Relaxed structures: Fm-3m NaH(100) on Pm-3m PbTiO3(100)

5 cells of NaH(100) on 4 of PbTiO3(100), with [031] along [010]; the film is strained by +4.5% and +4.5% in the plane and −1.5% along its normal. The learned potential PET-MAD placed the film on the substrate, for up to three pairs of terminations. DFT then relaxed up to 6 Å on each side of the interface, with the rest of the substrate held and the rest of the film rigid, and the same atoms of each slab alone.

The interface (40 H, 40 Na, 60 O, 20 Pb and 20 Ti atoms), relaxed in r2SCAN+rVV10:
180
Lattice="7.8592 0 0 0 7.8592 0 0 0 50.4" pbc="T T F"
O 1.829 1.958 7.043
O 5.758 1.958 7.043
O 1.829 5.888 7.043
O 5.758 5.888 7.043
Pb 0.438 0.048 7.058
Pb 4.368 0.048 7.058
Pb 0.438 3.977 7.058
Pb 4.368 3.977 7.058
Ti 2.093 1.986 8.917
Ti 6.023 1.986 8.917
O 1.842 3.921 8.926
O 5.772 3.921 8.926
Ti 2.093 5.916 8.917
Ti 6.023 5.916 8.917
O 1.842 7.851 8.926
O 5.772 7.851 8.926
O 3.89 1.934 8.964
O 7.82 1.934 8.964
O 3.89 5.864 8.964
O 7.82 5.864 8.964
O 1.879 1.951 10.94
O 5.808 1.951 10.94
O 1.879 5.88 10.94
O 5.808 5.88 10.94
Pb 0.21 0.032 10.972
Pb 4.139 0.032 10.972
Pb 0.21 3.962 10.972
Pb 4.139 3.962 10.972
O 1.965 0 12.9
O 5.894 0 12.9
O 0 1.965 12.9
Ti 1.965 1.965 12.9
O 3.93 1.965 12.9
Ti 5.894 1.965 12.9
O 1.965 3.93 12.9
O 5.894 3.93 12.9
O 0 5.894 12.9
Ti 1.965 5.894 12.9
O 3.93 5.894 12.9
Ti 5.894 5.894 12.9
Pb 0 0 14.865
Pb 3.93 0 14.865
O 1.965 1.965 14.865
O 5.894 1.965 14.865
Pb 0 3.93 14.865
Pb 3.93 3.93 14.865
O 1.965 5.894 14.865
O 5.894 5.894 14.865
O 1.965 0 16.83
O 5.894 0 16.83
O 0 1.965 16.83
Ti 1.965 1.965 16.83
O 3.93 1.965 16.83
Ti 5.894 1.965 16.83
O 1.965 3.93 16.83
O 5.894 3.93 16.83
O 0 5.894 16.83
Ti 1.965 5.894 16.83
O 3.93 5.894 16.83
Ti 5.894 5.894 16.83
Pb 0 0 18.795
Pb 3.93 0 18.795
O 1.965 1.965 18.795
O 5.894 1.965 18.795
Pb 0 3.93 18.795
Pb 3.93 3.93 18.795
O 1.965 5.894 18.795
O 5.894 5.894 18.795
O 0.036 1.921 20.731
Ti 1.887 1.997 20.738
Ti 5.839 2.011 20.744
O 0.025 5.853 20.727
Ti 1.895 5.971 20.732
Ti 5.846 5.979 20.737
O 2.022 7.83 20.726
O 5.922 7.836 20.733
O 3.971 1.948 20.765
O 2.006 3.891 20.764
O 5.951 3.899 20.764
O 3.959 5.829 20.759
Pb 3.788 4.047 22.618
O 2.026 1.871 22.737
O 6.005 1.927 22.746
Pb 7.714 4.068 22.745
O 1.983 5.823 22.717
O 5.969 5.857 22.725
Pb 3.803 0.123 22.877
Pb 7.733 0.128 22.962
Ti 1.929 2.062 24.631
Ti 5.827 2.135 24.64
O 3.931 5.83 24.644
Ti 1.846 5.917 24.614
Ti 5.731 5.983 24.62
O 4.002 1.961 24.693
O 2.033 3.873 24.671
O 5.912 3.945 24.714
O 0.018 5.847 24.735
O 2.034 7.777 24.722
O 5.907 7.833 24.73
O 0.073 1.931 24.767
Na 3.891 3.967 26.18
H 2.283 2.004 26.634
H 2.01 5.561 26.62
H 5.874 2.289 26.675
H 5.539 5.862 26.66
Na 5.716 0.186 26.992
Na 0.176 2.105 27.04
Na 7.646 5.615 26.981
Na 2.203 7.672 26.993
H 0.019 7.8 27.45
H 5.41 0.668 29.325
Na 3.127 1.663 29.309
H 0.703 2.428 29.332
Na 6.177 3.086 29.305
H 3.934 3.905 29.336
Na 1.696 4.722 29.294
H 7.18 5.35 29.32
Na 4.758 6.15 29.286
H 2.484 7.147 29.324
Na 0.019 7.81 29.501
Na 5.514 0.756 31.689
H 3.156 1.542 31.689
Na 0.799 2.328 31.689
H 6.3 3.114 31.689
Na 3.942 3.9 31.689
H 1.585 4.686 31.689
Na 7.086 5.472 31.689
H 4.728 6.258 31.689
Na 2.37 7.044 31.689
H 0.013 7.83 31.689
H 5.514 0.756 34.033
Na 3.156 1.542 34.033
H 0.799 2.328 34.033
Na 6.3 3.114 34.033
H 3.942 3.9 34.033
Na 1.585 4.686 34.033
H 7.086 5.472 34.033
Na 4.728 6.258 34.033
H 2.37 7.044 34.033
Na 0.013 7.83 34.033
Na 5.514 0.756 36.377
H 3.156 1.542 36.377
Na 0.799 2.328 36.377
H 6.3 3.114 36.377
Na 3.942 3.9 36.377
H 1.585 4.686 36.377
Na 7.086 5.472 36.377
H 4.728 6.258 36.377
Na 2.37 7.044 36.377
H 0.013 7.83 36.377
H 5.514 0.756 38.721
Na 3.156 1.542 38.721
H 0.799 2.328 38.721
Na 6.3 3.114 38.721
H 3.942 3.9 38.721
Na 1.585 4.686 38.721
H 7.086 5.472 38.721
Na 4.728 6.258 38.721
H 2.37 7.044 38.721
Na 0.013 7.83 38.721
Na 5.526 0.765 41.068
H 3.151 1.542 41.059
Na 0.81 2.337 41.068
H 6.294 3.114 41.059
Na 3.954 3.909 41.068
H 1.579 4.686 41.059
Na 7.098 5.481 41.068
H 4.722 6.258 41.059
Na 2.382 7.053 41.068
H 0.007 7.83 41.059
H 5.51 0.756 43.431
Na 3.157 1.543 43.395
H 0.795 2.328 43.431
Na 6.301 3.115 43.395
H 3.938 3.899 43.431
Na 1.585 4.687 43.395
H 7.082 5.471 43.431
Na 4.729 6.259 43.395
H 2.367 7.043 43.431
Na 0.014 7.83 43.395

The strained slab of Fm-3m NaH(100) alone (40 H and 40 Na atoms), relaxed in r2SCAN+rVV10:
80
Lattice="7.8592 0 0 0 7.8592 0 0 0 30.24" pbc="T T F"
Na 5.532 0.76 6.925
H 3.157 1.543 6.91
Na 0.803 2.325 6.925
H 6.304 3.113 6.903
Na 3.95 3.896 6.933
H 1.592 4.693 6.909
Na 7.099 5.479 6.923
H 4.737 6.265 6.908
Na 2.397 7.05 6.928
H 0.02 7.833 6.912
H 5.525 0.762 9.267
Na 3.167 1.542 9.266
H 0.808 2.335 9.264
Na 6.31 3.11 9.265
H 3.951 3.901 9.264
Na 1.599 4.686 9.264
H 7.093 5.474 9.266
Na 4.753 6.261 9.265
H 2.383 7.05 9.27
Na 0.033 7.826 9.266
Na 5.527 0.755 11.596
H 3.169 1.541 11.596
Na 0.811 2.327 11.596
H 6.313 3.113 11.596
Na 3.955 3.899 11.596
H 1.597 4.685 11.596
Na 7.099 5.471 11.596
H 4.741 6.257 11.596
Na 2.383 7.043 11.596
H 0.026 7.829 11.596
H 5.527 0.755 13.94
Na 3.169 1.541 13.94
H 0.811 2.327 13.94
Na 6.313 3.113 13.94
H 3.955 3.899 13.94
Na 1.597 4.685 13.94
H 7.099 5.471 13.94
Na 4.741 6.257 13.94
H 2.383 7.043 13.94
Na 0.026 7.829 13.94
Na 5.527 0.755 16.284
H 3.169 1.541 16.284
Na 0.811 2.327 16.284
H 6.313 3.113 16.284
Na 3.955 3.899 16.284
H 1.597 4.685 16.284
Na 7.099 5.471 16.284
H 4.741 6.257 16.284
Na 2.383 7.043 16.284
H 0.026 7.829 16.284
H 5.527 0.755 18.628
Na 3.169 1.541 18.628
H 0.811 2.327 18.628
Na 6.313 3.113 18.628
H 3.955 3.899 18.628
Na 1.597 4.685 18.628
H 7.099 5.471 18.628
Na 4.741 6.257 18.628
H 2.383 7.043 18.628
Na 0.026 7.829 18.628
Na 5.539 0.764 20.974
H 3.163 1.541 20.965
Na 0.823 2.336 20.974
H 6.307 3.113 20.965
Na 3.967 3.908 20.974
H 1.592 4.685 20.965
Na 7.111 5.48 20.974
H 4.735 6.257 20.965
Na 2.395 7.052 20.974
H 0.02 7.829 20.965
H 5.523 0.755 23.338
Na 3.17 1.542 23.301
H 0.808 2.326 23.338
Na 6.314 3.114 23.301
H 3.951 3.898 23.338
Na 1.598 4.686 23.301
H 7.095 5.47 23.338
Na 4.742 6.258 23.301
H 2.38 7.042 23.338
Na 0.026 7.829 23.301

The interface (40 H, 40 Na, 60 O, 20 Pb and 20 Ti atoms), relaxed in r2SCAN+rVV10:
180
Lattice="7.8592 0 0 0 7.8592 0 0 0 50.4" pbc="T T F"
O 2.028 0.051 6.882
O 5.957 0.051 6.882
O 0.057 2.022 6.878
O 3.987 2.022 6.878
O 2.028 3.98 6.882
O 5.957 3.98 6.882
O 0.057 5.951 6.878
O 3.987 5.951 6.878
Ti 1.885 1.895 7.022
Ti 5.815 1.895 7.022
Ti 1.885 5.824 7.022
Ti 5.815 5.824 7.022
Pb 3.807 3.829 8.714
Pb 7.737 3.829 8.714
Pb 3.807 7.758 8.714
Pb 7.737 7.758 8.714
O 2.018 2.011 8.847
O 5.947 2.011 8.847
O 2.018 5.941 8.847
O 5.947 5.941 8.847
O 2.021 0.035 10.847
O 5.951 0.035 10.847
O 0.043 2.012 10.845
O 3.972 2.012 10.845
O 2.021 3.965 10.847
O 5.951 3.965 10.847
O 0.043 5.941 10.845
O 3.972 5.941 10.845
Ti 1.895 1.903 10.867
Ti 5.824 1.903 10.867
Ti 1.895 5.833 10.867
Ti 5.824 5.833 10.867
Pb 0 0 12.787
Pb 3.93 0 12.787
O 1.965 1.965 12.787
O 5.894 1.965 12.787
Pb 0 3.93 12.787
Pb 3.93 3.93 12.787
O 1.965 5.894 12.787
O 5.894 5.894 12.787
O 1.965 0 14.752
O 5.894 0 14.752
O 0 1.965 14.752
Ti 1.965 1.965 14.752
O 3.93 1.965 14.752
Ti 5.894 1.965 14.752
O 1.965 3.93 14.752
O 5.894 3.93 14.752
O 0 5.894 14.752
Ti 1.965 5.894 14.752
O 3.93 5.894 14.752
Ti 5.894 5.894 14.752
Pb 0 0 16.717
Pb 3.93 0 16.717
O 1.965 1.965 16.717
O 5.894 1.965 16.717
Pb 0 3.93 16.717
Pb 3.93 3.93 16.717
O 1.965 5.894 16.717
O 5.894 5.894 16.717
O 1.965 0 18.682
O 5.894 0 18.682
O 0 1.965 18.682
Ti 1.965 1.965 18.682
O 3.93 1.965 18.682
Ti 5.894 1.965 18.682
O 1.965 3.93 18.682
O 5.894 3.93 18.682
O 0 5.894 18.682
Ti 1.965 5.894 18.682
O 3.93 5.894 18.682
Ti 5.894 5.894 18.682
Pb 3.786 0.11 20.632
Pb 7.766 0.117 20.598
O 2 1.889 20.644
O 5.972 1.901 20.649
Pb 3.805 4.02 20.595
Pb 7.76 4.023 20.598
O 1.963 5.848 20.655
O 5.981 5.898 20.654
O 6.2 3.926 22.537
O 3.955 5.634 22.507
O 0.044 1.65 22.639
Ti 5.79 2.076 22.633
O 3.963 2.153 22.568
O 1.774 3.884 22.648
Ti 5.773 5.987 22.635
O 2.257 7.798 22.636
Ti 1.902 2.026 22.704
Ti 1.871 5.952 22.654
O 0.018 6.059 22.786
O 5.77 7.858 22.785
Pb 7.521 0.348 24.487
O 6.073 2.168 24.539
Pb 3.844 4.074 24.457
Pb 7.588 4.193 24.492
O 5.74 5.64 24.548
O 2.048 1.783 24.561
O 2.206 5.825 24.559
Pb 3.505 7.814 24.686
Na 1.761 5.274 26.907
Na 5.273 6.168 26.909
Na 2.595 1.945 26.965
Na 6.108 2.668 26.96
H 3.91 4.047 27.013
H 2.414 7.485 27.009
H 7.42 5.612 27.148
H 5.696 0.502 27.163
H 0.462 2.29 27.21
Na 0.077 0.026 27.484
H 3.12 1.688 29.392
H 6.236 3.155 29.421
Na 3.953 4.002 29.439
H 1.664 4.83 29.398
H 4.784 6.292 29.417
Na 5.46 0.774 29.452
Na 0.734 2.484 29.473
Na 7.155 5.471 29.458
Na 2.488 7.186 29.462
H 0.074 0.027 29.6
Na 0.027 0.054 31.799
H 5.529 0.84 31.799
Na 3.171 1.626 31.799
H 0.813 2.412 31.799
Na 6.314 3.198 31.799
H 3.957 3.984 31.799
Na 1.599 4.77 31.799
H 7.1 5.556 31.799
Na 4.743 6.342 31.799
H 2.385 7.128 31.799
H 0.027 0.054 34.144
Na 5.529 0.84 34.144
H 3.171 1.626 34.144
Na 0.813 2.412 34.144
H 6.314 3.198 34.144
Na 3.957 3.984 34.144
H 1.599 4.77 34.144
Na 7.1 5.556 34.144
H 4.743 6.342 34.144
Na 2.385 7.128 34.144
Na 0.027 0.054 36.487
H 5.529 0.84 36.487
Na 3.171 1.626 36.487
H 0.813 2.412 36.487
Na 6.314 3.198 36.487
H 3.957 3.984 36.487
Na 1.599 4.77 36.487
H 7.1 5.556 36.487
Na 4.743 6.342 36.487
H 2.385 7.128 36.487
H 0.027 0.054 38.831
Na 5.529 0.84 38.831
H 3.171 1.626 38.831
Na 0.813 2.412 38.831
H 6.314 3.198 38.831
Na 3.957 3.984 38.831
H 1.599 4.77 38.831
Na 7.1 5.556 38.831
H 4.743 6.342 38.831
Na 2.385 7.128 38.831
Na 0.039 0.064 41.178
H 5.523 0.84 41.169
Na 3.183 1.635 41.178
H 0.807 2.412 41.169
Na 6.326 3.207 41.178
H 3.951 3.984 41.169
Na 1.611 4.779 41.178
H 7.095 5.556 41.169
Na 4.754 6.351 41.178
H 2.379 7.128 41.169
H 0.023 0.054 43.541
Na 5.529 0.841 43.505
H 3.167 1.625 43.541
Na 0.814 2.413 43.505
H 6.311 3.197 43.541
Na 3.958 3.985 43.505
H 1.595 4.769 43.541
Na 7.101 5.557 43.505
H 4.739 6.341 43.541
Na 2.386 7.128 43.505
